Relaxed structures: P-3m1 AgScSe2(10-10) on I4/mcm TlInSe2(110)

3 cells of AgScSe2(10-10) on 2 of TlInSe2(110), with [0001] along [1-1-1]; the film is strained by +2.8% and −0.8% in the plane and −0.7% along its normal. The learned potential PET-MAD placed the film on the substrate, for up to three pairs of terminations. DFT then relaxed up to 6 Å on each side of the interface, with the rest of the substrate held and the rest of the film rigid, and the same atoms of each slab alone.

The interface (21 Ag, 16 In, 21 Sc, 74 Se and 16 Tl atoms), relaxed in r2SCAN+rVV10:
148
Lattice="6.6595 0 0 0.4198 11.767 0 0 0 60.48" pbc="T T F"
Tl 2.641 4.356 7.307
Tl 6.18 10.24 7.307
Se 4.222 1.463 7.818
Se 1.102 7.347 7.818
In 3.251 0.064 9.787
In 5.168 2.87 9.792
Se 1.039 3.466 9.83
Se 4.261 5.348 9.814
In 6.79 5.948 9.787
In 2.048 8.753 9.792
Se 4.579 9.349 9.83
Se 1.141 11.232 9.814
Se 4.211 1.464 11.788
Se 1.091 7.348 11.788
Tl 0.885 1.471 12.683
Tl 2.655 4.413 12.683
Tl 4.425 7.354 12.683
Tl 6.194 10.296 12.683
Se 5.984 4.413 13.555
Se 2.865 10.296 13.555
In 3.33 0 15.537
Se 5.913 0.449 15.537
Se 2.517 2.492 15.537
In 5.1 2.942 15.537
In 0.21 5.883 15.537
Se 2.793 6.333 15.537
Se 6.056 8.376 15.537
In 1.98 8.825 15.537
Se 5.984 4.413 17.518
Se 2.865 10.296 17.518
Tl 0.885 1.471 18.39
Tl 2.655 4.413 18.39
Tl 4.425 7.354 18.39
Tl 6.194 10.296 18.39
Se 4.215 1.471 19.262
Se 1.095 7.354 19.262
In 3.33 0 21.243
In 5.1 2.942 21.243
Se 1.023 3.391 21.243
Se 4.287 5.434 21.243
In 0.21 5.883 21.243
In 1.98 8.825 21.243
Se 4.562 9.275 21.243
Se 1.167 11.318 21.243
Se 4.215 1.471 23.225
Se 1.095 7.354 23.225
Tl 0.885 1.471 24.096
Tl 2.655 4.413 24.096
Tl 4.425 7.354 24.096
Tl 6.194 10.296 24.096
Se 5.926 4.317 25.007
Se 2.957 10.361 25.049
Se 6.137 8.272 26.72
In 0.384 5.797 26.858
Se 2.919 6.28 26.904
In 2.064 8.715 26.867
Se 2.409 2.511 27.016
In 3.266 0.044 27.097
In 4.963 3.099 27.129
Se 5.823 0.585 27.221
Se 6.1 4.612 28.95
Se 2.644 10.215 28.931
Tl 5.943 9.644 29.391
Tl 0.878 2.088 29.538
Se 3.489 3.79 30.898
Se 3.956 7.627 30.982
Se 3.923 0.097 31.221
Sc 2.744 9.801 31.937
Ag 5.643 5.841 31.959
Ag 5.469 2.186 32.121
Sc 2.463 5.828 32.124
Sc 2.343 1.923 32.258
Ag 5.831 9.925 32.443
Se 0.866 7.894 32.969
Se 0.594 3.964 33.097
Se 1.071 11.76 33.057
Se 3.745 5.806 34.389
Se 3.883 9.717 34.377
Se 3.653 1.928 34.501
Ag 5.663 7.786 35.243
Ag 5.798 11.7 35.285
Sc 2.082 3.907 35.437
Ag 5.51 3.92 35.358
Sc 2.237 7.823 35.39
Sc 2.391 11.741 35.422
Se 0.468 1.977 36.503
Se 0.608 5.899 36.503
Se 0.748 9.822 36.503
Se 3.614 3.9 37.626
Se 3.754 7.822 37.626
Se 3.894 11.745 37.626
Sc 2.005 1.96 38.735
Ag 5.335 1.961 38.736
Sc 2.145 5.883 38.735
Ag 5.475 5.883 38.736
Sc 2.285 9.805 38.735
Ag 5.615 9.805 38.736
Se 0.398 0.016 39.844
Se 0.538 3.938 39.844
Se 0.678 7.86 39.844
Se 3.544 1.939 40.968
Se 3.684 5.861 40.968
Se 3.824 9.783 40.968
Sc 1.935 -0.001 42.076
Ag 5.266 0 42.077
Sc 2.075 3.921 42.076
Ag 5.405 3.922 42.077
Sc 2.215 7.844 42.076
Ag 5.545 7.844 42.077
Se 0.468 1.977 43.186
Se 0.608 5.899 43.186
Se 0.748 9.822 43.186
Se 3.614 3.9 44.309
Se 3.754 7.822 44.309
Se 3.894 11.745 44.309
Sc 2.005 1.96 45.418
Ag 5.335 1.961 45.419
Sc 2.145 5.883 45.418
Ag 5.475 5.883 45.419
Sc 2.285 9.805 45.418
Ag 5.615 9.805 45.419
Se 0.398 0.016 46.527
Se 0.538 3.938 46.527
Se 0.678 7.86 46.527
Se 3.544 1.939 47.651
Se 3.684 5.861 47.651
Se 3.824 9.783 47.651
Sc 1.931 0.014 48.753
Ag 5.161 0.027 48.798
Sc 2.071 3.936 48.753
Ag 5.301 3.95 48.798
Sc 2.211 7.858 48.753
Ag 5.441 7.872 48.798
Se 0.396 2.02 49.727
Se 0.536 5.942 49.727
Se 0.675 9.865 49.727
Se 3.46 3.897 51.129
Se 3.6 7.82 51.129
Se 3.74 11.742 51.129
Ag 5.253 1.938 51.929
Ag 5.392 5.86 51.929
Ag 5.532 9.782 51.929
Sc 1.613 2.007 52.035
Sc 1.753 5.93 52.035
Sc 1.893 9.852 52.035
Se 0.217 0.103 53.182
Se 0.357 4.026 53.182
Se 0.497 7.948 53.182

The strained slab of P-3m1 AgScSe2(10-10) alone (21 Ag, 21 Sc and 42 Se atoms), relaxed in r2SCAN+rVV10:
84
Lattice="6.6595 0 0 0.4198 11.767 0 0 0 35.84" pbc="T T F"
Se 3.792 3.822 6.851
Se 3.933 7.744 6.852
Se 4.072 11.667 6.852
Sc 2.405 1.918 7.984
Sc 2.545 5.84 7.985
Sc 2.683 9.762 7.984
Ag 5.465 2.049 8.064
Ag 5.604 5.968 8.063
Ag 5.743 9.888 8.061
Se 0.554 0.038 8.876
Se 0.694 3.961 8.879
Se 0.833 7.883 8.879
Se 3.63 1.894 10.283
Se 3.77 5.817 10.283
Se 3.909 9.739 10.282
Ag 5.535 3.872 11.129
Ag 5.676 7.796 11.127
Ag 5.821 11.713 11.107
Sc 2.094 3.904 11.267
Sc 2.234 7.826 11.267
Sc 2.375 11.748 11.268
Se 0.476 1.975 12.35
Se 0.616 5.897 12.35
Se 0.756 9.82 12.35
Se 3.622 3.898 13.473
Se 3.761 7.82 13.473
Se 3.901 11.742 13.473
Sc 2.013 1.958 14.582
Ag 5.343 1.959 14.582
Sc 2.153 5.881 14.582
Ag 5.483 5.881 14.582
Sc 2.293 9.803 14.582
Ag 5.623 9.803 14.582
Se 0.406 0.014 15.691
Se 0.546 3.936 15.691
Se 0.686 7.858 15.691
Se 3.552 1.937 16.814
Se 3.691 5.859 16.814
Se 3.831 9.781 16.814
Sc 2.083 3.92 17.923
Ag 5.413 3.92 17.924
Sc 2.223 7.842 17.923
Ag 5.553 7.842 17.924
Sc 2.363 11.764 17.923
Ag 5.693 11.764 17.924
Se 0.476 1.975 19.033
Se 0.616 5.897 19.033
Se 0.756 9.82 19.033
Se 3.622 3.898 20.156
Se 3.761 7.82 20.156
Se 3.901 11.742 20.156
Sc 2.013 1.958 21.265
Ag 5.343 1.959 21.266
Sc 2.153 5.881 21.265
Ag 5.483 5.881 21.266
Sc 2.293 9.803 21.265
Ag 5.623 9.803 21.266
Se 0.406 0.014 22.374
Se 0.546 3.936 22.374
Se 0.686 7.858 22.374
Se 3.552 1.937 23.498
Se 3.691 5.859 23.498
Se 3.831 9.781 23.498
Sc 1.939 0.012 24.6
Ag 5.169 0.025 24.645
Sc 2.079 3.934 24.6
Ag 5.309 3.948 24.645
Sc 2.219 7.856 24.6
Ag 5.449 7.87 24.645
Se 0.404 2.018 25.574
Se 0.543 5.94 25.574
Se 0.683 9.863 25.574
Se 3.468 3.895 26.976
Se 3.608 7.818 26.976
Se 3.748 11.74 26.976
Ag 5.26 1.936 27.776
Ag 5.4 5.858 27.776
Ag 5.54 9.78 27.776
Sc 1.621 2.006 27.881
Sc 1.761 5.928 27.881
Sc 1.901 9.85 27.881
Se 0.225 0.101 29.029
Se 0.365 4.024 29.029
Se 0.505 7.946 29.029
